Relaxed point defects in ScSe2 (C2/m)

Each is one defect in a periodic cell, named by the atoms that it adds and removes. Nearby atoms may have rearranged, and its site needn't be the most stable one. Unless it was free, the lattice is the bulk crystal's, which may come from another functional.

One interstitial Fe atom (FeSc16Se32, charge +2, atomic moments summing to 3.8 μB), loosely relaxed in r2SCAN:
49
Lattice="0.9087 7.7821 -5.2898 0.9087 -7.7821 -5.2898 -14.2571 0 -0.035" pbc="T T T"
Sc -10.134 -0.05 -9.541
Se -4.889 0.031 -9.489
Se -8.255 -1.976 -9.181
Se -1.123 -0.042 -9.055
Se -8.149 1.946 -9.141
Fe -5.764 1.95 -7.956
Se -10.405 -0.013 -6.857
Se -10.405 3.941 -6.857
Se -10.39 -3.889 -6.839
Se -3.379 1.953 -6.772
Se -3.273 -1.974 -6.734
Sc -8.532 -5.815 -6.561
Sc -8.547 -1.963 -6.508
Sc -8.661 1.967 -6.491
Sc -8.539 5.894 -6.508
Se 0.55 -5.826 -6.391
Se -6.621 -3.877 -6.415
Sc -1.344 -3.883 -6.364
Se 0.519 -1.923 -6.41
Sc -1.399 -0.038 -6.371
Se -6.65 0.07 -6.425
Se 0.428 1.955 -6.41
Se -6.639 3.869 -6.424
Sc -1.395 3.949 -6.372
Se 0.52 5.838 -6.411
Sc -11.038 -3.847 -4.251
Sc -11.093 0 -4.259
Sc -11.092 3.887 -4.263
Se -12.866 -5.839 -4.214
Se -5.788 -3.952 -4.199
Se -12.955 -1.961 -4.214
Se -5.816 -0.005 -4.208
Se -12.986 1.942 -4.233
Se -5.82 3.862 -4.205
Se -12.957 5.843 -4.213
Sc -3.776 -5.85 -4.132
Sc -3.889 -1.92 -4.117
Sc -3.904 1.932 -4.062
Sc -3.898 5.788 -4.117
Se -9.164 -1.91 -3.891
Se -9.188 1.947 -3.895
Se -2.032 -3.87 -3.766
Se -2.047 0.007 -3.783
Se -2.052 3.868 -3.787
Se -11.294 0.031 -1.547
Se -4.182 -1.907 -1.443
Se -4.157 1.951 -1.439
Se -7.525 0.036 -1.128
Sc -2.253 0.011 -1.07

One interstitial Fe atom (FeSc16Se32, charge +4, atomic moments summing to 2.4 μB), relaxed in r2SCAN:
49
Lattice="0.9087 7.7821 -5.2898 0.9087 -7.7821 -5.2898 -14.2571 0 -0.035" pbc="T T T"
Sc -10.124 -0.057 -9.514
Se -4.896 0.068 -9.476
Se -8.259 -1.972 -9.169
Se -1.108 -0.045 -9.078
Se -8.188 1.954 -9.135
Fe -5.765 1.95 -7.952
Se -10.391 -3.881 -6.821
Se -10.421 -0.028 -6.834
Se -3.341 1.944 -6.778
Se -10.421 3.944 -6.836
Se -3.267 -1.972 -6.746
Sc -8.567 -5.819 -6.535
Sc -8.557 -1.967 -6.497
Se -6.628 0.107 -6.45
Sc -8.707 1.959 -6.463
Sc -8.556 5.891 -6.496
Se 0.561 -5.83 -6.388
Se -6.623 -3.903 -6.382
Sc -1.352 -3.86 -6.384
Se 0.54 -1.921 -6.419
Sc -1.403 -0.053 -6.399
Se 0.458 1.953 -6.402
Se -6.632 3.833 -6.436
Sc -1.405 3.955 -6.4
Se 0.539 5.829 -6.418
Se -12.894 -5.837 -4.221
Sc -3.731 -5.842 -4.16
Se -5.809 -3.99 -4.172
Sc -11.034 -3.831 -4.225
Se -12.977 -1.962 -4.207
Sc -11.085 -0.024 -4.239
Se -5.811 0.019 -4.242
Se -12.997 1.947 -4.235
Se -5.821 3.845 -4.227
Sc -11.083 3.92 -4.241
Se -12.977 5.851 -4.206
Sc -3.879 -1.918 -4.127
Sc -3.868 1.936 -4.089
Sc -3.882 5.792 -4.128
Se -9.17 -1.912 -3.878
Se -9.216 1.949 -3.885
Se -2.016 -3.856 -3.789
Se -2.046 -0.004 -3.803
Se -2.047 3.883 -3.805
Se -4.177 -1.911 -1.454
Se -11.299 0.019 -1.529
Se -4.13 1.951 -1.45
Sc -2.262 -0.021 -1.092
Se -7.524 0.054 -1.106

One interstitial Fe atom (FeSc16Se32, atomic moments summing to 3.7 μB), relaxed in r2SCAN:
49
Lattice="0.9087 7.7821 -5.2898 0.9087 -7.7821 -5.2898 -14.2571 0 -0.035" pbc="T T T"
Sc -10.11 -0.15 -9.548
Se -4.881 0.002 -9.45
Se -8.161 1.866 -9.188
Se -1.091 -0.087 -9.062
Fe -5.764 1.95 -7.956
Se -10.441 0.043 -6.863
Se -10.437 3.985 -6.85
Se -10.431 -3.831 -6.846
Se -3.303 -1.871 -6.707
Se -3.367 2.033 -6.725
Sc -8.546 -5.765 -6.558
Se -6.682 -3.798 -6.459
Sc -8.569 -1.904 -6.526
Sc -8.662 2.014 -6.502
Se -6.647 3.897 -6.463
Sc -8.537 5.922 -6.527
Se 0.5 -5.714 -6.384
Sc -1.383 -3.772 -6.365
Se 0.477 -1.806 -6.399
Se -6.69 0.133 -6.388
Sc -1.427 0.091 -6.373
Se 0.426 2.073 -6.403
Sc -1.418 4.049 -6.366
Se 0.48 5.962 -6.402
Sc -11.01 -3.975 -4.251
Sc -11.054 -0.112 -4.258
Sc -11.045 3.778 -4.255
Se -12.863 -5.956 -4.221
Se -5.746 -4.016 -4.235
Se -12.915 -2.077 -4.224
Se -5.755 -0.085 -4.164
Se -12.936 1.831 -4.241
Se -5.778 3.806 -4.216
Se -12.917 5.72 -4.223
Sc -3.774 -5.897 -4.121
Sc -3.868 -1.979 -4.097
Sc -3.891 1.882 -4.065
Sc -3.9 5.759 -4.096
Se -9.134 -2.012 -3.916
Se -9.152 1.851 -3.917
Se -9.126 5.727 -3.919
Se -1.996 -3.926 -3.761
Se -2.006 -0.052 -3.778
Se -2.029 3.837 -3.782
Se -11.316 0.062 -1.552
Se -4.22 -1.828 -1.414
Se -4.194 2.047 -1.416
Se -7.567 0.093 -1.117
Sc -2.301 0.121 -1.078

One interstitial Fe atom (FeSc16Se32, charge -2, atomic moments summing to 3.7 μB), loosely relaxed in r2SCAN:
49
Lattice="0.9087 7.7821 -5.2898 0.9087 -7.7821 -5.2898 -14.2571 0 -0.035" pbc="T T T"
Sc -10.053 -0.041 -9.538
Se -4.835 0.059 -9.496
Se -8.159 -1.971 -9.204
Se -8.128 1.939 -9.201
Se -1.068 -0.021 -9.053
Fe -5.765 1.949 -7.956
Se -10.459 -0.012 -6.858
Se -10.46 3.92 -6.86
Se -10.456 -3.876 -6.849
Se -3.367 -1.948 -6.708
Se -3.401 1.961 -6.712
Sc -8.607 -5.829 -6.576
Sc -8.592 -1.958 -6.539
Sc -8.68 1.957 -6.519
Sc -8.592 5.865 -6.539
Se 0.429 -5.818 -6.376
Se -6.725 -3.892 -6.423
Sc -1.458 -3.879 -6.373
Se 0.406 -1.929 -6.394
Sc -1.47 -0.019 -6.372
Se -6.681 0.075 -6.445
Se 0.377 1.966 -6.399
Se -6.693 3.84 -6.417
Sc -1.475 3.941 -6.376
Se 0.404 5.857 -6.393
Sc -10.967 -3.863 -4.252
Sc -10.979 -0.004 -4.25
Sc -10.981 3.883 -4.254
Se -12.814 -5.848 -4.224
Se -5.756 -3.958 -4.179
Se -12.843 -1.954 -4.23
Se -5.711 0.008 -4.199
Se -12.866 1.935 -4.247
Se -5.712 3.882 -4.181
Se -12.841 5.825 -4.23
Sc -3.758 -5.84 -4.104
Sc -3.845 -1.926 -4.084
Sc -3.845 5.816 -4.084
Sc -3.83 1.945 -4.048
Se -9.07 -1.935 -3.916
Se -9.082 1.94 -3.919
Se -1.978 -3.871 -3.765
Se -1.98 -0.007 -3.774
Se -1.978 3.897 -3.776
Se -11.367 0.002 -1.558
Se -4.278 -1.912 -1.42
Se -4.264 1.959 -1.415
Se -7.633 0.016 -1.152
Sc -2.365 0.016 -1.08

One interstitial Fe atom (FeSc16Se32, charge -4, atomic moments summing to 3.8 μB), relaxed in r2SCAN:
49
Lattice="0.9087 7.7821 -5.2898 0.9087 -7.7821 -5.2898 -14.2571 0 -0.035" pbc="T T T"
Sc -10.046 0.013 -9.613
Sc -2.99 -1.889 -9.282
Se -4.708 0.152 -9.312
Se -8.17 -1.932 -9.24
Se -0.996 0.036 -8.975
Fe -5.764 1.948 -7.956
Se -10.436 -3.961 -6.921
Se -10.46 -0.063 -6.932
Se -10.532 3.862 -6.938
Sc -8.589 -2.026 -6.589
Se -3.307 -1.966 -6.585
Sc -8.679 1.961 -6.589
Se -3.36 1.963 -6.62
Se -6.821 3.746 -6.602
Sc -8.538 5.787 -6.63
Se 0.417 -5.899 -6.387
Se -6.699 -3.98 -6.428
Se 0.394 -2.004 -6.397
Se -6.669 0.029 -6.413
Se 0.379 1.902 -6.376
Se 0.398 5.776 -6.39
Sc -1.453 -3.934 -6.299
Sc -1.464 -0.065 -6.298
Sc -1.483 3.886 -6.301
Sc -10.973 -3.818 -4.326
Sc -10.985 0.051 -4.324
Sc -10.976 3.955 -4.32
Se -12.816 -5.786 -4.247
Se -5.768 -3.912 -4.211
Se -12.831 -1.88 -4.227
Se -5.737 0.097 -4.195
Se -12.854 2.017 -4.236
Se -12.835 5.906 -4.234
Se -9.077 -5.846 -4.004
Sc -3.758 -5.844 -4.034
Se -9.131 -1.916 -4.038
Sc -3.847 -1.857 -4.033
Se -9.128 2.008 -3.99
Sc -3.869 2.143 -3.987
Se -5.577 4.012 -3.967
Se -1.976 -3.821 -3.691
Se -2 0.078 -3.703
Se -1.918 3.991 -3.694
Se -11.427 -0.093 -1.639
Se -4.266 -1.951 -1.382
Se -7.768 -0.113 -1.366
Sc -9.477 1.756 -1.347
Se -4.218 1.891 -1.343
Sc -2.37 -0.055 -1.014

One interstitial Fe atom (FeSc16Se32, charge -3, atomic moments summing to 1.5 μB), loosely relaxed in r2SCAN:
49
Lattice="0.9087 7.7821 -5.2898 0.9087 -7.7821 -5.2898 -14.2571 0 -0.035" pbc="T T T"
Sc -10.121 -0.111 -9.604
Se -4.872 -0.094 -9.515
Se -8.186 1.782 -9.257
Sc -2.932 1.812 -9.334
Se -1.074 -0.142 -9.016
Se -10.584 -3.826 -6.907
Se -10.47 0.084 -6.931
Se -10.496 3.95 -6.895
Se -6.771 3.943 -6.797
Se -3.259 -1.906 -6.665
Sc -8.629 -5.74 -6.591
Sc -8.62 -1.916 -6.641
Se -3.211 1.917 -6.628
Sc -8.555 2.056 -6.564
Sc -8.543 5.834 -6.576
Se -6.914 -3.824 -6.538
Se 0.486 -5.76 -6.432
Se 0.483 -1.9 -6.412
Se -6.701 0.058 -6.429
Se 0.49 2.014 -6.435
Se 0.48 5.899 -6.426
Sc -1.405 -3.839 -6.341
Sc -1.389 0.041 -6.324
Sc -1.399 3.951 -6.336
Se -12.855 -5.931 -4.275
Sc -10.937 -3.994 -4.262
Fe -7.795 -3.921 -4.26
Se -12.866 -2.077 -4.254
Sc -11.048 -0.061 -4.311
Se -12.889 1.87 -4.267
Sc -10.964 3.795 -4.266
Se -12.876 5.701 -4.261
Se -5.792 -0.122 -4.22
Sc -3.858 -2.028 -4.065
Sc -3.958 1.917 -4.057
Se -5.688 3.778 -4.076
Sc -3.966 5.654 -4.077
Se -9.145 -1.914 -4.013
Se -9.132 1.84 -3.987
Se -9.13 5.796 -4.007
Se -5.449 -4.018 -3.899
Se -1.954 -3.979 -3.751
Se -1.985 3.802 -3.755
Se -1.992 -0.064 -3.725
Se -11.376 0.015 -1.633
Se -4.149 -1.887 -1.368
Se -4.153 1.939 -1.349
Se -7.609 0.075 -1.141
Sc -2.302 0.06 -1.04

One interstitial Fe atom (FeSc16Se32, charge -1, atomic moments summing to 3 μB), loosely relaxed in r2SCAN:
49
Lattice="0.9087 7.7821 -5.2898 0.9087 -7.7821 -5.2898 -14.2571 0 -0.035" pbc="T T T"
Sc -10.082 -0.145 -9.551
Se -4.883 -0.03 -9.506
Se -8.148 1.856 -9.218
Se -1.102 -0.069 -9.045
Fe -5.764 1.95 -7.956
Se -10.431 -3.825 -6.862
Se -10.423 0.053 -6.869
Se -10.427 3.968 -6.868
Se -3.315 -5.73 -6.684
Se -3.324 -1.856 -6.693
Se -3.381 2.044 -6.695
Sc -8.558 -5.766 -6.589
Sc -8.555 -1.902 -6.544
Se -6.645 0.112 -6.456
Sc -8.6 2.02 -6.536
Sc -8.542 5.916 -6.543
Se 0.47 -5.704 -6.381
Se -6.688 -3.818 -6.436
Sc -1.421 -3.774 -6.357
Se 0.45 -1.811 -6.396
Sc -1.439 0.094 -6.354
Se 0.412 2.082 -6.4
Se -6.645 3.93 -6.407
Sc -1.446 4.044 -6.363
Se 0.447 5.969 -6.395
Sc -10.999 -3.977 -4.269
Sc -11.016 -0.109 -4.267
Sc -11.022 3.77 -4.278
Se -12.849 -5.966 -4.224
Se -5.791 -3.995 -4.168
Se -12.886 -2.073 -4.229
Se -5.748 -0.064 -4.187
Se -12.907 1.82 -4.242
Se -5.762 3.81 -4.161
Se -12.882 5.712 -4.231
Sc -3.837 -5.903 -4.087
Sc -3.881 -1.981 -4.078
Sc -3.896 5.764 -4.08
Sc -3.878 1.883 -4.035
Se -9.114 -2.026 -3.93
Se -9.121 1.846 -3.939
Se -9.108 5.718 -3.93
Se -2.014 -3.936 -3.755
Se -2.006 -0.058 -3.761
Se -2.014 3.843 -3.77
Se -11.332 0.056 -1.564
Se -4.237 -1.819 -1.403
Se -7.584 0.088 -1.172
Sc -2.323 0.128 -1.055

One interstitial Fe atom (FeSc16Se32, charge +1, atomic moments summing to 3.1 μB), loosely relaxed in r2SCAN:
49
Lattice="0.9087 7.7821 -5.2898 0.9087 -7.7821 -5.2898 -14.2571 0 -0.035" pbc="T T T"
Sc -10.111 -0.057 -9.573
Se -4.91 0.056 -9.444
Se -8.242 -1.988 -9.204
Se -8.171 1.935 -9.185
Se -1.132 -0.04 -9.034
Fe -5.764 1.95 -7.956
Se -10.393 -3.877 -6.867
Se -10.398 -0.004 -6.885
Se -10.396 3.939 -6.878
Se -3.283 -1.955 -6.71
Se -3.357 1.965 -6.729
Sc -8.518 -5.813 -6.573
Sc -8.53 -1.951 -6.524
Sc -8.628 1.967 -6.515
Se -6.618 3.844 -6.468
Sc -8.517 5.883 -6.526
Se 0.525 -5.808 -6.389
Se -6.64 -3.859 -6.441
Se 0.496 -1.905 -6.402
Se -6.638 0.085 -6.423
Se 0.425 1.976 -6.401
Se 0.497 5.859 -6.402
Sc -1.369 -3.866 -6.341
Sc -1.42 -0.007 -6.343
Sc -1.417 3.956 -6.339
Sc -11.017 -3.876 -4.279
Sc -11.068 -0.018 -4.281
Sc -11.063 3.866 -4.281
Se -12.862 -5.859 -4.223
Se -5.798 -3.967 -4.2
Se -12.934 -1.978 -4.221
Se -5.796 -0.023 -4.182
Se -12.961 1.924 -4.236
Se -5.801 3.871 -4.213
Se -12.934 5.822 -4.221
Sc -3.809 -5.85 -4.109
Sc -3.907 -1.933 -4.1
Sc -3.918 1.93 -4.051
Sc -3.92 5.799 -4.098
Se -9.153 -1.928 -3.914
Se -9.172 1.929 -3.919
Se -2.043 -0.006 -3.755
Se -2.055 3.876 -3.754
Se -2.039 -3.88 -3.738
Se -11.292 0.023 -1.579
Se -4.194 -1.895 -1.42
Se -4.173 1.969 -1.415
Se -7.545 0.028 -1.12
Sc -2.282 0.032 -1.052

One interstitial Fe atom (FeSc16Se32, charge +3, atomic moments summing to 3.1 μB), relaxed in r2SCAN:
49
Lattice="0.9087 7.7821 -5.2898 0.9087 -7.7821 -5.2898 -14.2571 0 -0.035" pbc="T T T"
Sc -10.117 -0.054 -9.523
Se -4.88 0.02 -9.514
Se -8.261 -1.97 -9.165
Se -1.107 -0.05 -9.072
Se -8.177 1.949 -9.134
Fe -5.764 1.95 -7.956
Se -10.389 -3.883 -6.825
Se -10.42 -0.008 -6.835
Se -3.351 1.949 -6.779
Se -10.422 3.949 -6.841
Se -3.269 -1.965 -6.749
Sc -8.522 -5.809 -6.524
Sc -8.549 -1.956 -6.49
Sc -8.682 1.974 -6.456
Sc -8.542 5.901 -6.487
Se 0.545 -5.823 -6.383
Se -6.615 -3.866 -6.41
Sc -1.364 -3.861 -6.386
Se 0.528 -1.917 -6.412
Sc -1.414 -0.046 -6.388
Se -6.647 0.101 -6.427
Se 0.446 1.958 -6.403
Se -6.649 3.88 -6.399
Sc -1.411 3.952 -6.39
Se 0.53 5.837 -6.412
Sc -3.755 -5.857 -4.167
Se -12.883 -5.841 -4.22
Se -5.791 -3.984 -4.195
Sc -11.022 -3.838 -4.235
Se -12.964 -1.967 -4.213
Sc -11.073 -0.022 -4.237
Se -5.822 -0.016 -4.214
Se -12.981 1.94 -4.241
Sc -11.072 3.911 -4.243
Se -5.834 3.851 -4.184
Se -12.966 5.843 -4.211
Sc -3.888 -1.926 -4.134
Sc -3.914 1.926 -4.1
Sc -3.895 5.78 -4.137
Se -9.168 -1.918 -3.874
Se -9.207 1.946 -3.884
Se -2.017 -3.875 -3.789
Se -2.048 -0.001 -3.799
Se -2.05 3.854 -3.803
Se -4.176 -1.913 -1.459
Se -11.295 0.045 -1.53
Se -4.138 1.953 -1.45
Se -7.512 0.047 -1.149
Sc -2.273 -0.012 -1.091
